Relaxed structures: GaN/Al0.75Ga0.25N on Al0.3125Ga0.6875N(0001)

Each layer is strained to the substrate's lattice, and an alloy is one quasirandom cell.

A superlattice of the two layers (Al19Ga29N48), relaxed in r2SCAN:
96
Lattice="6.314 0 0 -3.157 5.4681 0 0 0 30.596" pbc="T T T"
N 1.578 0.91 0.622
N 4.735 0.91 0.62
N 3.157 3.646 0.624
N 0 3.646 0.683
Ga 0 1.813 1.29
Ga 3.157 1.822 1.277
Ga -1.586 4.561 1.293
Ga 1.585 4.561 1.294
N 0 1.819 3.247
N 3.157 1.822 3.239
N -1.582 4.558 3.249
N 1.581 4.558 3.249
Ga 1.579 0.912 3.89
Ga 4.734 0.912 3.89
Ga 0 3.645 3.883
Ga 3.157 3.644 3.891
N 1.579 0.912 5.848
N 4.735 0.912 5.848
N 0 3.645 5.844
N 3.157 3.644 5.848
Ga 0 1.823 6.49
Ga 3.157 1.823 6.493
Ga -1.578 4.556 6.49
Ga 1.578 4.556 6.49
N 0 1.823 8.449
N -1.578 4.557 8.449
N 1.578 4.557 8.449
N 3.157 1.823 8.451
Ga 1.578 0.911 9.093
Ga 4.736 0.911 9.093
Ga 0 3.646 9.093
Ga 3.157 3.646 9.093
N 1.578 0.911 11.053
N 4.736 0.911 11.052
N 0 3.646 11.052
N 3.157 3.646 11.052
Ga 0 1.823 11.697
Ga 3.157 1.823 11.694
Ga -1.578 4.556 11.697
Ga 1.578 4.557 11.697
N 0 1.823 13.656
N 3.157 1.823 13.652
N -1.578 4.556 13.656
N 1.578 4.557 13.656
Ga 1.58 0.912 14.3
Ga 4.734 0.912 14.302
Ga 0 3.645 14.306
Ga 3.157 3.644 14.302
N 1.581 0.913 16.263
N 4.734 0.912 16.267
N 0 3.645 16.274
N 3.157 3.643 16.267
Al 0.001 1.818 16.834
Al 3.156 1.821 16.842
Al -1.581 4.56 16.832
Al 1.581 4.559 16.837
N 0.002 1.78 18.723
N 3.155 1.821 18.741
N -1.614 4.58 18.718
N 1.614 4.577 18.726
Al 1.579 0.91 19.331
Al 4.736 0.913 19.322
Ga -0.003 3.645 19.325
Al 3.161 3.645 19.318
N 1.578 0.908 21.235
N 4.737 0.949 21.216
N 3.194 3.628 21.207
N -0.034 3.627 21.267
Al 0.001 1.818 21.823
Al 3.157 1.826 21.807
Al -1.584 4.557 21.832
Ga 1.586 4.556 21.837
N 0 1.861 23.711
N 3.157 1.865 23.698
N -1.581 4.518 23.731
N 1.581 4.518 23.789
Ga 1.581 0.913 24.34
Al -0.007 3.643 24.345
Al 3.163 3.641 24.347
Ga 4.733 0.92 24.35
N -0.003 3.643 26.247
N 3.16 3.64 26.243
N 1.581 0.913 26.295
N 4.733 0.916 26.301
Al 0 1.826 26.848
Al -1.581 4.552 26.838
Al 1.581 4.551 26.832
Al 3.157 1.829 26.858
N 0.001 1.785 28.732
N -1.614 4.574 28.726
N 1.614 4.573 28.723
N 3.156 1.825 28.752
Al 1.579 0.91 29.324
Al 4.735 0.91 29.322
Ga 0 3.646 29.337
Al 3.157 3.645 29.328

A superlattice of the two layers (Al18Ga30N48), relaxed in r2SCAN:
96
Lattice="6.314 0 0 -3.157 5.4681 0 0 0 30.596" pbc="T T T"
N -0.001 1.818 0.62
N 3.156 1.822 0.613
N -1.583 4.558 0.622
N 1.58 4.557 0.681
Ga 1.579 0.911 1.277
Ga 4.733 0.919 1.289
Ga -0.008 3.64 1.282
Ga 3.163 3.639 1.289
N 1.579 0.911 3.236
N 4.734 0.915 3.244
N -0.003 3.643 3.239
N 3.159 3.642 3.243
Ga 0.001 1.822 3.884
Ga 3.155 1.822 3.887
Ga -1.578 4.557 3.884
Ga 1.577 4.556 3.877
N 0 1.822 5.841
N 3.156 1.822 5.843
N -1.579 4.557 5.841
N 1.578 4.556 5.837
Ga 1.578 0.911 6.486
Ga 4.736 0.91 6.483
Ga 0 3.646 6.483
Ga 3.156 3.646 6.483
N 1.578 0.911 8.443
N 4.736 0.911 8.441
N 0 3.646 8.441
N 3.157 3.646 8.441
Ga 0 1.823 9.085
Ga 3.157 1.823 9.083
Ga -1.578 4.556 9.086
Ga 1.578 4.557 9.086
N 0 1.824 11.043
N 3.158 1.823 11.039
N -1.578 4.556 11.044
N 1.578 4.557 11.044
Ga 1.58 0.912 11.683
Ga 4.735 0.912 11.686
Ga 0 3.645 11.69
Ga 3.157 3.644 11.686
N 1.581 0.913 13.638
N 4.734 0.913 13.642
N 3.157 3.643 13.642
N 0.001 3.645 13.651
Ga 0.002 1.818 14.287
Ga 3.156 1.822 14.294
Ga -1.581 4.56 14.285
Ga 1.582 4.559 14.289
N 0.002 1.78 16.246
N -1.614 4.58 16.242
N 3.155 1.821 16.266
N 1.614 4.578 16.25
Al 1.58 0.91 16.843
Al 4.735 0.914 16.835
Ga -0.003 3.645 16.835
Al 3.161 3.644 16.831
N 1.579 0.908 18.746
N 4.737 0.949 18.727
N 3.194 3.628 18.718
N -0.034 3.628 18.777
Al 0.002 1.819 19.332
Al 3.158 1.826 19.318
Al -1.583 4.557 19.342
Ga 1.586 4.556 19.347
N 0 1.861 21.218
N 3.157 1.865 21.206
N -1.581 4.517 21.238
N 1.581 4.518 21.296
Ga 1.581 0.914 21.845
Ga 4.733 0.92 21.857
Al -0.006 3.643 21.852
Al 3.163 3.642 21.854
N 3.16 3.64 23.748
N 1.582 0.914 23.796
N 4.733 0.916 23.806
N -0.003 3.644 23.753
Al -1.581 4.554 24.34
Al 1.581 4.552 24.339
Al 0.002 1.825 24.35
Al 3.156 1.828 24.361
N 0.003 1.783 26.232
N -1.615 4.577 26.226
N 1.614 4.574 26.23
N 3.154 1.824 26.252
Al 1.579 0.911 26.833
Al 4.735 0.914 26.824
Ga -0.002 3.645 26.834
Al 3.159 3.644 26.83
N 1.578 0.91 28.734
N 4.736 0.951 28.714
N 3.192 3.626 28.718
N -0.035 3.625 28.775
Al 0 1.814 29.325
Al 3.156 1.822 29.315
Al -1.585 4.561 29.328
Ga 1.584 4.56 29.336
